Relaxed structures from a DFT study of an adlayer of CH3O on Si-terminated HfSi(210) (axes b < c < a)

They can include metastable forms and reference structures, such as a clean host or a free molecule. Learned potentials proposed many of the starting structures, and made any amorphous part.

A slab (C6H18Hf24O6Si24), relaxed in rev-vdW-DF2 with the first 20 atoms held:
78
Lattice="11.48 0 0 -4.7718 9.3161 0 0 0 25" pbc="T T F"
Si 0.788 1.233 6
Si 4.815 4.577 6
Si -1.598 5.891 6
Si 2.429 9.235 6
Hf 9.566 1.217 6.156
Hf 3.223 2.393 6.156
Hf 7.18 5.875 6.156
Hf 0.837 7.051 6.156
Hf 6.514 2.595 6.669
Hf 0.172 3.771 6.669
Hf 4.129 7.253 6.669
Hf -2.214 8.428 6.669
Si 4.923 0.411 6.825
Si 8.95 3.754 6.825
Si 2.537 5.069 6.825
Si 6.564 8.412 6.825
Si 2.329 3.303 8.543
Si 7.395 4.618 8.543
Si -0.057 7.961 8.543
Si 5.009 9.276 8.543
Hf 0.752 1.117 8.726
Hf 4.699 4.649 8.704
Hf -1.634 5.775 8.726
Hf 2.313 9.307 8.704
Hf 4.026 1.355 9.196
Hf 1.64 6.013 9.196
Hf 9.193 2.482 9.259
Hf 6.807 7.14 9.259
Si 6.478 2.521 9.428
Si 0.077 3.787 9.39
Si 4.092 7.179 9.428
Si -2.309 8.445 9.391
Si 4.889 3.386 11.123
Si 2.503 8.044 11.123
Si -0.024 2.047 11.236
Hf 2.249 3.428 11.156
Si -2.409 6.705 11.236
Hf -0.136 8.086 11.156
Hf 7.422 4.496 11.313
Hf 5.036 9.154 11.313
Hf 1.623 0.059 11.983
Si 3.989 1.345 11.971
Hf 6.747 1.32 12.043
Si 9.301 2.407 12.007
Hf -0.763 4.717 11.983
Si 1.603 6.003 11.97
Hf 4.361 5.978 12.042
Si 6.915 7.065 12.007
O 6.988 3.296 13.038
O 4.602 7.954 13.038
O 6.725 0.564 13.831
O 4.337 5.222 13.831
O 1.605 0.241 13.894
O -0.777 4.896 13.894
C 7.372 3.551 14.395
C 4.984 8.208 14.395
H 4.294 3.278 14.524
H 8.471 3.536 14.495
H 1.905 7.934 14.521
H 6.083 8.188 14.497
H 2.77 4.201 14.708
H 6.991 4.544 14.683
H 0.388 8.866 14.719
H 4.609 9.204 14.681
C 3.875 4.276 14.75
C 1.493 8.934 14.752
H 6.934 2.772 15.037
H 4.541 7.433 15.037
C 1.862 0.669 15.194
C -0.51 5.317 15.195
H 2.883 1.089 15.267
H 0.511 5.737 15.262
H 1.14 1.452 15.491
H -1.231 6.096 15.502
H 4.169 4.56 15.777
H 1.798 9.215 15.777
H -0.588 4.47 15.9
H -2.995 9.143 15.904

A slab (C6H18Hf24O6Si24), relaxed in rev-vdW-DF2 with the first 20 atoms held:
78
Lattice="11.48 0 0 -4.7718 9.3161 0 0 0 25" pbc="T T F"
Si 0.788 1.233 6
Si 4.815 4.577 6
Si -1.598 5.891 6
Si 2.429 9.235 6
Hf 9.566 1.217 6.156
Hf 3.223 2.393 6.156
Hf 7.18 5.875 6.156
Hf 0.837 7.051 6.156
Hf 6.514 2.595 6.669
Hf 0.172 3.771 6.669
Hf 4.129 7.253 6.669
Hf -2.214 8.428 6.669
Si 4.923 0.411 6.825
Si 8.95 3.754 6.825
Si 2.537 5.069 6.825
Si 6.564 8.412 6.825
Si 2.329 3.303 8.543
Si 7.395 4.618 8.543
Si -0.057 7.961 8.543
Si 5.009 9.276 8.543
Hf 0.734 1.132 8.732
Hf 4.695 4.622 8.702
Hf -1.645 5.777 8.735
Hf 2.308 9.261 8.748
Hf 4.045 1.374 9.212
Hf 9.21 2.471 9.226
Hf 1.656 6.005 9.21
Hf 6.809 7.154 9.22
Si 6.489 2.501 9.397
Si 0.068 3.801 9.399
Si 4.096 7.163 9.392
Si -2.313 8.477 9.403
Hf 2.249 3.383 11.141
Hf 5.027 9.184 11.15
Si 4.948 3.35 11.164
Si -2.568 6.752 11.188
Si 2.61 7.971 11.249
Si -0.089 2.081 11.259
Hf 7.386 4.497 11.533
Hf -0.152 8.029 11.494
Hf 6.735 1.211 11.916
Si 1.644 5.865 11.927
Si 6.682 7.247 11.945
Hf 1.581 0.118 11.954
Si 3.965 1.409 11.984
Si 9.181 2.394 11.986
Hf -0.824 4.73 11.95
Hf 4.341 5.882 11.959
O 7.151 4.345 13.423
O -0.362 7.941 13.392
O 6.879 0.943 13.818
O 1.537 0.384 13.86
O -0.889 4.762 13.862
O 4.263 5.748 13.878
C 6.858 4.144 14.769
C -0.516 8.002 14.77
H 5.929 3.558 14.873
C 7.504 0.511 14.989
H 8.556 0.859 15.014
C 1.602 1.128 15.039
H 2.458 1.831 15.004
H 2.534 5.791 15
H 2.731 8.724 15.041
C 3.623 5.622 15.111
H -1.526 7.661 15.057
H -0.376 9.042 15.117
H 0.675 1.713 15.175
C -0.93 4.439 15.216
H 7.681 3.591 15.254
H 6.727 5.119 15.272
H 0.236 7.357 15.261
H -1.277 3.397 15.354
H 3.775 4.609 15.525
H 0.075 4.534 15.666
H -1.621 5.112 15.753
H 4.025 6.357 15.832
H 1.727 0.463 15.911
H 6.979 0.906 15.877

A slab (C6H18Hf24O6Si24), relaxed in rev-vdW-DF2 with the first 20 atoms held:
78
Lattice="11.48 0 0 -4.7718 9.3161 0 0 0 25" pbc="T T F"
Si 0.788 1.233 6
Si 4.815 4.577 6
Si -1.598 5.891 6
Si 2.429 9.235 6
Hf 9.566 1.217 6.156
Hf 3.223 2.393 6.156
Hf 7.18 5.875 6.156
Hf 0.837 7.051 6.156
Hf 6.514 2.595 6.669
Hf 0.172 3.771 6.669
Hf 4.129 7.253 6.669
Hf -2.214 8.428 6.669
Si 4.923 0.411 6.825
Si 8.95 3.754 6.825
Si 2.537 5.069 6.825
Si 6.564 8.412 6.825
Si 2.329 3.303 8.543
Si 7.395 4.618 8.543
Si -0.057 7.961 8.543
Si 5.009 9.276 8.543
Hf 0.752 1.117 8.726
Hf 4.698 4.65 8.704
Hf -1.634 5.775 8.726
Hf 2.312 9.308 8.704
Hf 4.026 1.355 9.196
Hf 1.64 6.013 9.196
Hf 9.193 2.482 9.259
Hf 6.807 7.14 9.259
Si 6.478 2.521 9.428
Si 0.077 3.787 9.39
Si 4.091 7.179 9.428
Si -2.309 8.445 9.39
Si 4.888 3.386 11.123
Si 2.502 8.044 11.123
Si -0.024 2.048 11.236
Hf 2.249 3.428 11.156
Si -2.41 6.706 11.236
Hf -0.137 8.086 11.156
Hf 7.421 4.496 11.313
Hf 5.036 9.154 11.313
Hf 1.622 0.059 11.983
Si 3.989 1.345 11.972
Hf 6.747 1.32 12.042
Si 9.301 2.407 12.007
Hf -0.764 4.718 11.983
Si 1.602 6.003 11.972
Hf 4.36 5.978 12.042
Si 6.915 7.065 12.007
O 6.987 3.296 13.038
O 4.601 7.955 13.038
O 6.725 0.565 13.831
O 4.338 5.223 13.831
O 1.599 0.244 13.894
O -0.792 4.908 13.893
C 7.368 3.551 14.395
C 4.984 8.208 14.395
H 4.277 3.278 14.521
H 8.466 3.522 14.5
H 1.899 7.936 14.521
H 6.083 8.18 14.498
H 2.77 4.224 14.731
H 6.999 4.55 14.678
H 0.388 8.876 14.729
H 4.616 9.207 14.679
C 3.876 4.282 14.756
C 1.494 8.939 14.755
H 6.917 2.78 15.038
H 4.535 7.437 15.038
C 1.839 0.684 15.194
C -0.562 5.363 15.19
H 2.865 1.09 15.28
H 0.463 5.769 15.279
H 1.123 1.478 15.47
H -1.28 6.162 15.45
H 4.192 4.56 15.778
H 1.807 9.217 15.778
H -0.677 4.538 15.915
H -3.041 9.166 15.911

A slab (C8H24Hf24O8Si24), relaxed in rev-vdW-DF2 with the first 20 atoms held:
88
Lattice="11.48 0 0 -4.7718 9.3161 0 0 0 25" pbc="T T F"
Si 0.788 1.233 6
Si 4.815 4.577 6
Si -1.598 5.891 6
Si 2.429 9.235 6
Hf 9.566 1.217 6.156
Hf 3.223 2.393 6.156
Hf 7.18 5.875 6.156
Hf 0.837 7.051 6.156
Hf 6.514 2.595 6.669
Hf 0.172 3.771 6.669
Hf 4.129 7.253 6.669
Hf -2.214 8.428 6.669
Si 4.923 0.411 6.825
Si 8.95 3.754 6.825
Si 2.537 5.069 6.825
Si 6.564 8.412 6.825
Si 2.329 3.303 8.543
Si 7.395 4.618 8.543
Si -0.057 7.961 8.543
Si 5.009 9.276 8.543
Hf 0.732 1.125 8.718
Hf 4.691 4.611 8.715
Hf -1.651 5.782 8.71
Hf 2.305 9.271 8.711
Hf 4.049 1.364 9.165
Hf 9.208 2.489 9.188
Hf 1.663 6.019 9.167
Hf 6.82 7.145 9.181
Si 6.486 2.487 9.391
Si 0.06 3.821 9.39
Si 4.097 7.146 9.383
Si -2.331 8.484 9.393
Si -2.579 6.718 11.148
Si 2.526 7.958 11.142
Si -0.174 2.066 11.177
Si 4.927 3.298 11.154
Hf 2.205 3.331 11.547
Hf -0.204 7.974 11.526
Hf 4.937 9.157 11.5
Hf 7.322 4.501 11.556
Si 3.97 1.254 11.83
Si 1.577 5.92 11.841
Hf 1.531 0.064 11.94
Hf 6.682 1.207 11.916
Si 9.08 2.503 11.872
Hf -0.855 4.719 11.903
Hf 4.297 5.876 11.885
Si 6.696 7.163 11.87
O -0.363 7.817 13.43
O 4.752 9.116 13.404
O 2.285 3.226 13.488
O 7.136 4.566 13.478
O 6.672 1.212 13.834
O -0.843 4.612 13.827
O 4.12 5.896 13.815
O 1.482 0.12 13.856
H 3.396 1.808 14.488
C 3.02 2.841 14.613
H 6.825 6.235 14.638
H 3.889 3.51 14.742
C 7.077 5.16 14.737
C -0.347 7.524 14.787
C 4.785 9.141 14.788
H 2.409 5.409 14.864
C 3.272 6.097 14.913
H 2.881 7.128 14.916
C -0.828 3.884 15.018
H 0.449 6.791 15.01
H 10.01 0.768 15.143
H 9.792 3.187 15.054
H 0.103 3.294 15.091
H -1.314 7.09 15.097
C 6.598 1.62 15.163
H 8.053 5.069 15.245
H 5.383 8.293 15.169
H 3.766 9.065 15.199
C -3.337 9.286 15.239
H 5.738 2.295 15.316
H 6.3 4.678 15.357
H -0.162 8.446 15.369
H 7.518 2.16 15.455
H 2.393 2.888 15.522
H -3.744 8.294 15.508
H 2.443 0.061 15.678
H 0.792 0.745 15.691
H 6.478 0.747 15.831
H -0.887 4.564 15.888
H 3.819 5.924 15.858

A slab (C8H24Hf24O8Si24), relaxed in rev-vdW-DF2 with the first 20 atoms held:
88
Lattice="11.48 0 0 -4.7718 9.3161 0 0 0 25" pbc="T T F"
Si 0.788 1.233 6
Si 4.815 4.577 6
Si -1.598 5.891 6
Si 2.429 9.235 6
Hf 9.566 1.217 6.156
Hf 3.223 2.393 6.156
Hf 7.18 5.875 6.156
Hf 0.837 7.051 6.156
Hf 6.514 2.595 6.669
Hf 0.172 3.771 6.669
Hf 4.129 7.253 6.669
Hf -2.214 8.428 6.669
Si 4.923 0.411 6.825
Si 8.95 3.754 6.825
Si 2.537 5.069 6.825
Si 6.564 8.412 6.825
Si 2.329 3.303 8.543
Si 7.395 4.618 8.543
Si -0.057 7.961 8.543
Si 5.009 9.276 8.543
Hf 0.741 1.121 8.739
Hf 4.698 4.623 8.699
Hf -1.624 5.762 8.672
Hf 2.296 9.314 8.731
Hf 9.198 2.485 9.202
Hf 1.635 5.99 9.155
Hf 6.82 7.152 9.189
Hf 4.054 1.375 9.285
Si 0.062 3.792 9.377
Si 4.111 7.143 9.385
Si -2.289 8.485 9.412
Si 6.495 2.529 9.47
Si -2.489 6.682 11.03
Si 2.554 7.922 11
Hf 2.249 3.446 11.128
Si -0.103 2.112 11.218
Si 4.981 3.491 11.192
Hf 4.983 9.188 11.283
Hf -0.162 8.046 11.484
Hf 7.44 4.557 11.584
Si 9.171 2.41 11.948
Hf -0.796 4.753 11.938
Si 1.633 5.904 11.924
Si 6.896 7.218 11.87
Hf 1.657 0.126 11.978
Hf 6.632 1.214 12.142
Si 3.957 1.626 12.054
Hf 4.383 6.059 12.072
O 4.594 8.098 13.072
O -1.576 8.367 13.09
O 1.124 8.764 13.085
O 7.51 4.675 13.512
O 1.075 0.735 13.74
O -0.796 4.868 13.862
O 4.4 5.391 13.893
O 6.934 1.73 13.978
C 1.623 8.235 14.314
H 2.715 8.173 14.277
H -0.359 2.035 14.442
H 6.242 8.125 14.364
C 5.153 8.294 14.376
H 1.325 2.633 14.506
H 8.095 6.412 14.455
H 1.222 7.223 14.47
C -1.395 8.566 14.492
C 0.69 1.732 14.628
H 4.797 3.486 14.592
H 9.731 0.016 14.691
H 3.895 0.207 14.689
C 7.626 5.435 14.677
H 8.577 2.61 14.849
H 3.117 4.061 14.81
C 4.179 4.373 14.825
H -0.807 7.736 14.9
H -2.38 8.596 14.977
C 7.61 2.141 15.121
H 6.627 5.616 15.11
H 4.682 7.585 15.075
H 1.318 8.895 15.142
C -0.426 4.882 15.204
H 0.67 5.006 15.308
H 8.249 4.909 15.42
H 0.778 1.381 15.674
H 7.01 2.876 15.683
H -0.714 3.937 15.7
H -0.925 5.708 15.739
H 7.811 1.277 15.783
H 4.425 4.725 15.844

A slab (C8H24Hf24O8Si24), relaxed in rev-vdW-DF2 with the first 20 atoms held:
88
Lattice="11.48 0 0 -4.7718 9.3161 0 0 0 25" pbc="T T F"
Si 0.788 1.233 6
Si 4.815 4.577 6
Si -1.598 5.891 6
Si 2.429 9.235 6
Hf 9.566 1.217 6.156
Hf 3.223 2.393 6.156
Hf 7.18 5.875 6.156
Hf 0.837 7.051 6.156
Hf 6.514 2.595 6.669
Hf 0.172 3.771 6.669
Hf 4.129 7.253 6.669
Hf -2.214 8.428 6.669
Si 4.923 0.411 6.825
Si 8.95 3.754 6.825
Si 2.537 5.069 6.825
Si 6.564 8.412 6.825
Si 2.329 3.303 8.543
Si 7.395 4.618 8.543
Si -0.057 7.961 8.543
Si 5.009 9.276 8.543
Hf 0.732 1.126 8.719
Hf 4.691 4.611 8.714
Hf -1.651 5.782 8.71
Hf 2.305 9.27 8.711
Hf 4.048 1.364 9.165
Hf 9.208 2.489 9.188
Hf 1.663 6.019 9.168
Hf 6.82 7.146 9.181
Si 6.486 2.487 9.39
Si 0.061 3.821 9.39
Si 4.097 7.146 9.383
Si -2.331 8.485 9.393
Si -2.579 6.719 11.148
Si 2.527 7.958 11.143
Si -0.173 2.067 11.178
Si 4.927 3.298 11.153
Hf 2.205 3.332 11.547
Hf -0.204 7.975 11.521
Hf 4.939 9.158 11.499
Hf 7.322 4.501 11.553
Si 3.97 1.255 11.833
Si 1.578 5.921 11.843
Hf 1.531 0.065 11.94
Hf 6.682 1.206 11.916
Si 9.079 2.504 11.87
Hf -0.855 4.72 11.904
Hf 4.299 5.876 11.884
Si 6.696 7.164 11.87
O -0.35 7.813 13.426
O 4.758 9.124 13.404
O 2.284 3.234 13.488
O 7.133 4.561 13.474
O 6.676 1.206 13.835
O -0.846 4.614 13.828
O 4.138 5.899 13.813
O 1.494 0.114 13.857
H 3.398 1.825 14.496
C 3.017 2.857 14.616
H 6.879 6.23 14.647
H 3.884 3.53 14.745
C 7.068 5.141 14.738
C -0.284 7.502 14.778
C 4.84 9.185 14.786
H 2.47 5.446 14.94
C 3.332 6.138 14.932
H 2.94 7.168 14.912
C -0.824 3.894 15.023
H 0.511 6.758 14.959
H 10.093 0.813 15.098
H 9.787 3.21 15.075
H 0.099 3.29 15.086
H -1.242 7.076 15.121
C 6.602 1.616 15.164
H 5.437 8.336 15.166
H 3.834 9.138 15.233
C -3.277 9.258 15.238
H 5.724 2.266 15.323
H 6.247 4.697 15.326
H 8.022 4.989 15.275
H 7.508 2.184 15.445
H -0.063 8.415 15.363
H 2.388 2.904 15.524
H -3.668 8.259 15.506
H 2.517 0.034 15.643
H 0.863 0.706 15.725
H 6.513 0.742 15.836
H -0.861 4.58 15.89
H 3.912 5.998 15.863

A slab (C8H24Hf24O8Si24), relaxed in rev-vdW-DF2 with the first 20 atoms held:
88
Lattice="11.48 0 0 -4.7718 9.3161 0 0 0 25" pbc="T T F"
Si 0.788 1.233 6
Si 4.815 4.577 6
Si -1.598 5.891 6
Si 2.429 9.235 6
Hf 9.566 1.217 6.156
Hf 3.223 2.393 6.156
Hf 7.18 5.875 6.156
Hf 0.837 7.051 6.156
Hf 6.514 2.595 6.669
Hf 0.172 3.771 6.669
Hf 4.129 7.253 6.669
Hf -2.214 8.428 6.669
Si 4.923 0.411 6.825
Si 8.95 3.754 6.825
Si 2.537 5.069 6.825
Si 6.564 8.412 6.825
Si 2.329 3.303 8.543
Si 7.395 4.618 8.543
Si -0.057 7.961 8.543
Si 5.009 9.276 8.543
Hf 0.733 1.125 8.717
Hf 4.691 4.611 8.715
Hf -1.651 5.782 8.71
Hf 2.305 9.271 8.712
Hf 4.05 1.365 9.166
Hf 9.209 2.49 9.188
Hf 1.664 6.019 9.169
Hf 6.821 7.145 9.178
Si 6.486 2.489 9.391
Si 0.061 3.821 9.39
Si 4.098 7.145 9.383
Si -2.33 8.485 9.392
Si -2.579 6.72 11.147
Si 2.529 7.957 11.143
Si -0.173 2.066 11.175
Si 4.93 3.302 11.16
Hf 2.204 3.331 11.549
Hf -0.202 7.976 11.516
Hf 4.938 9.158 11.505
Hf 7.328 4.502 11.558
Si 3.971 1.256 11.834
Si 1.579 5.92 11.845
Hf 1.531 0.063 11.937
Hf 6.684 1.209 11.912
Si 9.082 2.503 11.869
Hf -0.854 4.722 11.903
Hf 4.298 5.876 11.89
Si 6.692 7.164 11.861
O -0.348 7.823 13.421
O 4.741 9.127 13.408
O 2.266 3.221 13.489
O 7.201 4.59 13.488
O 6.669 1.234 13.832
O -0.858 4.633 13.829
O 4.134 5.885 13.819
O 1.479 0.109 13.852
H 3.352 1.798 14.508
C 2.978 2.832 14.626
C 7.253 5.27 14.707
H 6.521 6.099 14.708
H 3.847 3.497 14.772
C -0.286 7.557 14.781
C 4.735 9.205 14.791
H 2.433 5.423 14.892
H 8.266 5.685 14.865
C 3.318 6.082 14.941
C -0.877 3.92 15.028
H 0.514 6.825 14.991
H 2.965 7.125 14.982
H 9.95 0.846 15.122
C 6.578 1.714 15.137
H 0.014 3.271 15.099
H 9.699 3.283 15.082
H -1.243 7.134 15.134
H 5.778 2.469 15.219
H 5.323 8.373 15.221
H 3.703 9.145 15.173
C -3.364 9.251 15.232
H -0.077 8.489 15.338
H 7.531 2.184 15.443
H 2.335 2.883 15.524
H 7.014 4.587 15.54
H -3.788 8.26 15.477
H 2.411 0.006 15.687
H 0.769 0.711 15.688
H 6.356 0.889 15.839
H -0.882 4.612 15.891
H 3.879 5.862 15.868

A slab (C10H30Hf24O10Si24), relaxed in rev-vdW-DF2 with the first 20 atoms held:
98
Lattice="11.48 0 0 -4.7718 9.3161 0 0 0 25" pbc="T T F"
Si 0.788 1.233 6
Si 4.815 4.577 6
Si -1.598 5.891 6
Si 2.429 9.235 6
Hf 9.566 1.217 6.156
Hf 3.223 2.393 6.156
Hf 7.18 5.875 6.156
Hf 0.837 7.051 6.156
Hf 6.514 2.595 6.669
Hf 0.172 3.771 6.669
Hf 4.129 7.253 6.669
Hf -2.214 8.428 6.669
Si 4.923 0.411 6.825
Si 8.95 3.754 6.825
Si 2.537 5.069 6.825
Si 6.564 8.412 6.825
Si 2.329 3.303 8.543
Si 7.395 4.618 8.543
Si -0.057 7.961 8.543
Si 5.009 9.276 8.543
Hf 0.727 1.147 8.741
Hf -1.659 5.786 8.706
Hf 2.301 9.284 8.702
Hf 4.685 4.621 8.754
Hf 4.055 1.373 9.132
Hf 9.166 2.496 9.138
Hf 6.826 7.144 9.143
Hf 1.688 6.014 9.179
Si 6.463 2.505 9.386
Si 0.05 3.861 9.415
Si 4.108 7.17 9.399
Si -2.286 8.528 9.437
Si -0.311 2.181 11.063
Si -2.501 6.798 11.069
Si 2.496 7.99 11.082
Si 4.857 3.254 11.152
Hf 2.137 3.199 11.274
Hf 7.246 4.58 11.538
Hf -0.153 7.928 11.524
Hf 4.929 9.15 11.611
Si 6.879 7.373 11.742
Si 3.912 1.16 11.781
Si 8.938 2.479 11.805
Hf 6.639 1.19 11.904
Si 1.499 5.715 11.866
Hf 4.41 5.983 11.852
Hf -1.031 4.665 12.262
Hf 1.35 0.328 12.72
O 5.754 4.974 13.195
O 8.505 4.968 13.237
O 2.667 5.664 13.238
O 4.522 7.711 13.221
O 1.645 2.4 13.294
O 10.833 0.645 13.365
O -0.224 7.833 13.477
O 6.756 1.052 13.838
H 5.267 3.122 14.01
O -0.429 4.575 14.123
H 9.732 2.192 14.198
C 5.562 4.137 14.323
H 7.394 6.328 14.333
H 2.439 7.418 14.338
H 3.379 2.175 14.444
C 8.367 5.823 14.366
H -2.321 6.587 14.366
C 10.473 1.428 14.492
C 2.399 2.686 14.468
H 2.561 3.768 14.537
C 2.316 6.334 14.465
C 5.078 7.622 14.527
H 6.122 7.966 14.538
O -3.018 9.088 14.518
H 1.274 6.094 14.695
H 4.247 0.099 14.755
C -0.197 8.359 14.763
H -0.126 1.946 14.888
H 6.499 4.068 14.899
H 5.05 6.587 14.888
H 4.773 4.544 14.979
C 7.012 1.263 15.186
H 4.485 8.244 15.218
H 0.82 8.322 15.184
H 10.032 0.792 15.276
H 7.718 2.102 15.331
H 8.434 5.225 15.291
H 2.976 5.971 15.266
H 1.852 2.343 15.361
H -0.865 7.786 15.43
C -0.51 4.491 15.509
H 7.453 0.36 15.65
H 6.08 1.5 15.735
H -1.341 3.836 15.836
H 0.426 4.083 15.935
C -3.181 8.949 15.897
H -0.676 5.487 15.963
H 0.648 0.095 16.239
H -3.201 7.881 16.18
H 2.427 0.112 16.438

A slab (C10H30Hf24O10Si24), relaxed in rev-vdW-DF2 with the first 20 atoms held:
98
Lattice="11.48 0 0 -4.7718 9.3161 0 0 0 25" pbc="T T F"
Si 0.788 1.233 6
Si 4.815 4.577 6
Si -1.598 5.891 6
Si 2.429 9.235 6
Hf 9.566 1.217 6.156
Hf 3.223 2.393 6.156
Hf 7.18 5.875 6.156
Hf 0.837 7.051 6.156
Hf 6.514 2.595 6.669
Hf 0.172 3.771 6.669
Hf 4.129 7.253 6.669
Hf -2.214 8.428 6.669
Si 4.923 0.411 6.825
Si 8.95 3.754 6.825
Si 2.537 5.069 6.825
Si 6.564 8.412 6.825
Si 2.329 3.303 8.543
Si 7.395 4.618 8.543
Si -0.057 7.961 8.543
Si 5.009 9.276 8.543
Hf 4.704 4.634 8.672
Hf -1.644 5.793 8.712
Hf 0.747 1.114 8.75
Hf 2.317 9.263 8.762
Hf 4.016 1.362 9.141
Hf 9.209 2.489 9.16
Hf 1.678 6.029 9.211
Hf 6.816 7.131 9.184
Si 0.078 3.829 9.361
Si 4.131 7.17 9.421
Si 6.495 2.482 9.454
Si -2.315 8.473 9.473
Si 4.94 3.441 11.045
Si -0.075 2.153 11.109
Hf 2.276 3.367 11.164
Hf 7.408 4.464 11.233
Si -2.539 6.667 11.167
Si 2.59 7.966 11.212
Hf -0.139 7.957 11.273
Hf 5.124 9.137 11.554
Si 4.458 1.288 11.761
Si 9.232 2.535 11.794
Hf -0.774 4.742 11.934
Hf 4.316 5.839 11.958
Si 1.632 5.884 11.981
Si 6.739 6.959 12.102
Hf 7.033 1.327 12.82
O 2.931 1.719 12.82
Hf -2.934 8.974 13.076
O -0.124 0.467 13.24
O 6.915 3.422 13.167
O -0.953 8.201 13.293
O 8.608 0.037 13.382
H 3.949 3.251 13.793
O 7.612 7.213 13.784
O -0.834 4.813 13.876
O 4.321 5.529 13.907
H 10.088 1.857 14.12
C 3.298 2.41 14.062
H 8.062 4.829 14.183
C -0.458 1.32 14.339
C 7.54 3.88 14.368
H 0.528 7.232 14.36
H 0.338 2.063 14.502
H 2.378 2.768 14.542
H 4.608 7.803 14.491
C -0.318 7.914 14.539
H 2.83 7.936 14.541
C 3.773 8.508 14.525
O 6.456 1.153 14.664
H 3.829 1.711 14.718
H 8.296 3.158 14.731
O 2.025 0.109 14.962
H 2.616 5.236 15.04
H 6.216 6.284 14.992
H 0.05 8.841 14.996
H 6.765 4.011 15.141
C 3.715 5.353 15.145
C 7.006 7.04 15.074
H -1.035 7.427 15.215
H 10.892 0.729 15.261
C -0.723 4.7 15.251
H 6.58 7.985 15.438
H 3.838 9.119 15.442
H -0.869 3.655 15.586
H 0.276 5.032 15.6
H 4.113 4.457 15.662
H -1.483 5.32 15.766
H 3.9 6.219 15.812
H 7.78 6.699 15.779
C 6.418 1.27 16.052
C 2.103 0.187 16.346
H 7.316 1.784 16.442
H 5.533 1.854 16.371
H 6.36 0.274 16.531
H 2.748 1.035 16.653
H 1.106 0.347 16.8
H -2.239 8.584 16.787

A slab (C10H30Hf24O10Si24), relaxed in rev-vdW-DF2 with the first 20 atoms held:
98
Lattice="11.48 0 0 -4.7718 9.3161 0 0 0 25" pbc="T T F"
Si 0.788 1.233 6
Si 4.815 4.577 6
Si -1.598 5.891 6
Si 2.429 9.235 6
Hf 9.566 1.217 6.156
Hf 3.223 2.393 6.156
Hf 7.18 5.875 6.156
Hf 0.837 7.051 6.156
Hf 6.514 2.595 6.669
Hf 0.172 3.771 6.669
Hf 4.129 7.253 6.669
Hf -2.214 8.428 6.669
Si 4.923 0.411 6.825
Si 8.95 3.754 6.825
Si 2.537 5.069 6.825
Si 6.564 8.412 6.825
Si 2.329 3.303 8.543
Si 7.395 4.618 8.543
Si -0.057 7.961 8.543
Si 5.009 9.276 8.543
Hf 0.746 1.12 8.727
Hf 4.689 4.614 8.743
Hf -1.66 5.794 8.716
Hf 2.309 9.277 8.693
Hf 9.169 2.486 9.13
Hf 4.059 1.379 9.155
Hf 1.682 6.008 9.174
Hf 6.837 7.151 9.17
Si 6.469 2.497 9.388
Si 0.045 3.836 9.369
Si 4.126 7.143 9.444
Si -2.287 8.521 9.471
Si -0.284 2.121 10.994
Si 2.515 7.991 11.06
Si 4.904 3.308 11.226
Si -2.5 6.779 11.158
Hf 2.144 3.212 11.262
Hf 7.379 4.51 11.45
Hf -0.136 7.971 11.502
Hf 4.956 9.108 11.616
Si 3.968 1.207 11.805
Si 9.032 2.425 11.81
Si 1.465 5.756 11.844
Si 6.81 7.197 11.812
Hf 6.681 1.196 11.892
Hf -0.939 4.646 11.995
Hf 4.371 5.928 12.108
Hf 1.421 0.18 12.577
O 1.612 2.306 13.184
O 10.936 0.536 13.29
O 2.454 5.729 13.278
O 4.382 7.821 13.288
O 7.786 4.738 13.36
O -0.088 7.937 13.449
O 6.809 1.155 13.828
O 4.973 5.092 13.774
O -0.767 4.717 13.923
H -0.516 2.436 14.104
C 10.605 1.43 14.346
H 5.143 3.117 14.302
H -2.718 6.32 14.251
C 2.232 2.617 14.426
C 7.931 5.617 14.435
O -2.931 8.952 14.375
H 9.517 1.466 14.476
H 3.214 2.12 14.51
H 2.378 3.703 14.495
C 2.148 6.329 14.544
H 2.371 7.401 14.501
H 7.007 6.202 14.572
C 4.897 7.847 14.62
H 5.991 7.952 14.613
H 4.229 0.189 14.695
C -0.094 8.495 14.721
C 5.138 4.126 14.754
H 1.089 6.173 14.759
H 4.641 6.915 15.136
H 0.929 8.59 15.112
C 7.045 1.481 15.159
H 7.64 2.41 15.235
H 4.46 8.697 15.164
H -0.408 1.087 15.284
H 1.594 2.279 15.259
H 6.089 4.262 15.293
C -0.727 4.578 15.308
H 2.775 5.845 15.306
H 8.138 5.057 15.365
H -0.672 7.862 15.415
H 4.321 4.166 15.504
H 0.26 4.213 15.644
H 7.592 0.668 15.673
H 6.095 1.637 15.704
H -1.492 3.858 15.656
C -3.078 8.733 15.745
H -0.924 5.545 15.806
H -2.735 7.719 16.017
H -4.133 8.82 16.061
H 2.291 0.146 16.323
